Relaxed crystal structures

BiO2 (Fm-3m), relaxed in r2SCAN:
{"group": "Fm-3m", "cell": {"a": 5.449}, "sites": [["Bi", "4a", 0, 0, 0], ["O", "8c", 0.25, 0.25, 0.25]]}

Bi7O12 (R-3), relaxed in r2SCAN:
{"group": "R-3", "cell": {"a": 10.409, "c": 9.518}, "sites": [["Bi", "3a", 0, 0, 0], ["Bi", "18f", 0.1371, 0.4248, 0.0095], ["O", "18f", 0.1891, 0.044, 0.1185], ["O", "18f", 0.1681, 0.4637, 0.2797]]}

Ba3Bi5O12 (P1), relaxed in r2SCAN:
{"group": "P1", "cell": {"a": 6.144, "b": 6.225, "c": 8.837, "alpha": 91.07, "beta": 90.48, "gamma": 90.12}, "sites": [["Bi", "1a", 0.04, 0.07, 0.21], ["Ba", "1a", 0.5112, 0.5174, 0.2531], ["Ba", "1a", -0.0021, 0.9835, 0.7348], ["Ba", "1a", 0.5043, 0.4858, 0.7396], ["Bi", "1a", 0.0006, 0.5152, -0.0041], ["Bi", "1a", 0.498, -0.0049, 0.5], ["Bi", "1a", 0.5114, -0.0061, -0.0013], ["Bi", "1a", 0.0013, 0.4907, 0.503], ["O", "1a", 0.0712, 0.4271, 0.2622], ["O", "1a", 0.3873, 1.0076, 0.2492], ["O", "1a", 0.9469, 0.5206, 0.7471], ["O", "1a", 0.5496, 0.0005, 0.7519], ["O", "1a", 0.6995, 0.2985, 0.0279], ["O", "1a", 0.7629, 0.7354, 0.4722], ["O", "1a", 0.3187, 0.6868, 0.9816], ["O", "1a", 0.2302, 0.239, 0.5524], ["O", "1a", 0.1675, 0.1661, 0.9956], ["O", "1a", 0.2595, 0.7155, 0.5299], ["O", "1a", 0.8166, 0.8143, 0.0504], ["O", "1a", 0.7378, 0.2672, 0.485]]}

Ca2BiO4 (Pbam), relaxed in r2SCAN:
{"group": "Pbam", "cell": {"a": 5.842, "b": 9.939, "c": 3.449}, "sites": [["Bi", "2a", 0, 0, 0], ["Ca", "4h", 0.0689, 0.3187, 0.5], ["O", "4h", 0.2413, 0.0442, 0.5], ["O", "4g", 0.3539, 0.2949, 0]]}

Ca5Bi3O12 (P-62m), relaxed in r2SCAN:
{"group": "P-62m", "cell": {"a": 9.691, "c": 3.401}, "sites": [["Bi", "3f", 0.3382, 0, 0], ["Ca", "2d", "1/3", "2/3", 0.5], ["Ca", "3g", 0.7144, 0, 0.5], ["O", "3g", 0.1931, 0, 0.5], ["O", "3g", 0.4762, 0, 0.5], ["O", "6j", 0.4489, 0.25, 0]]}

CaBiO3 (P3), relaxed in r2SCAN:
{"group": "P3", "cell": {"a": 9.772, "c": 3.477}, "sites": [["Bi", "3d", 0.3331, -0.0075, 0], ["Ca", "1b", "1/3", "2/3", 0.5006], ["Bi", "1c", "2/3", "1/3", 0.3788], ["Ca", "3d", 0.7105, -0.0021, 0.5112], ["O", "3d", 0.1962, 0.0019, 0.5049], ["O", "3d", 0.4715, -0.0036, 0.5004], ["O", "3d", 0.4514, 0.2554, 0.0185], ["O", "3d", 0.2573, 0.4497, 0.0055]]}

Ba2Ca3Bi3O12 (P-62m), relaxed in r2SCAN:
{"group": "P-62m", "cell": {"a": 10.064, "c": 3.476}, "sites": [["Bi", "3f", 0.3267, 0, 0], ["Ba", "2d", "1/3", "2/3", 0.5], ["Ca", "3g", 0.7189, 0, 0.5], ["O", "3g", 0.1914, 0, 0.5], ["O", "3g", 0.4664, 0, 0.5], ["O", "6j", 0.4232, 0.2398, 0]]}

Ba2BiO4 (Cmce), relaxed in r2SCAN:
{"group": "Cmce", "cell": {"a": 6.134, "b": 13.442, "c": 6.248}, "sites": [["Bi", "4a", 0, 0, 0], ["Ba", "8f", 0, 0.3525, 0.0148], ["O", "8e", 0.25, 0.0145, 0.25], ["O", "8f", 0, 0.1655, -0.0503]]}

BaBiO3 (Imma), relaxed in r2SCAN:
{"group": "Imma", "cell": {"a": 6.153, "b": 8.701, "c": 6.191}, "sites": [["Bi", "4a", 0, 0, 0], ["Ba", "4e", 0, 0.25, 0.5052], ["O", "4e", 0, 0.25, 0.0679], ["O", "8g", 0.25, 0.964, 0.25]]}

CaBiO3 (Pnma), relaxed in r2SCAN:
{"group": "Pnma", "cell": {"a": 6.011, "b": 8.323, "c": 5.755}, "sites": [["Ca", "4c", 0.0575, 0.25, 0.983], ["Bi", "4b", 0, 0, 0.5], ["O", "4c", 0.4362, 0.25, 0.1312], ["O", "8d", 0.3039, 0.0685, 0.692]]}
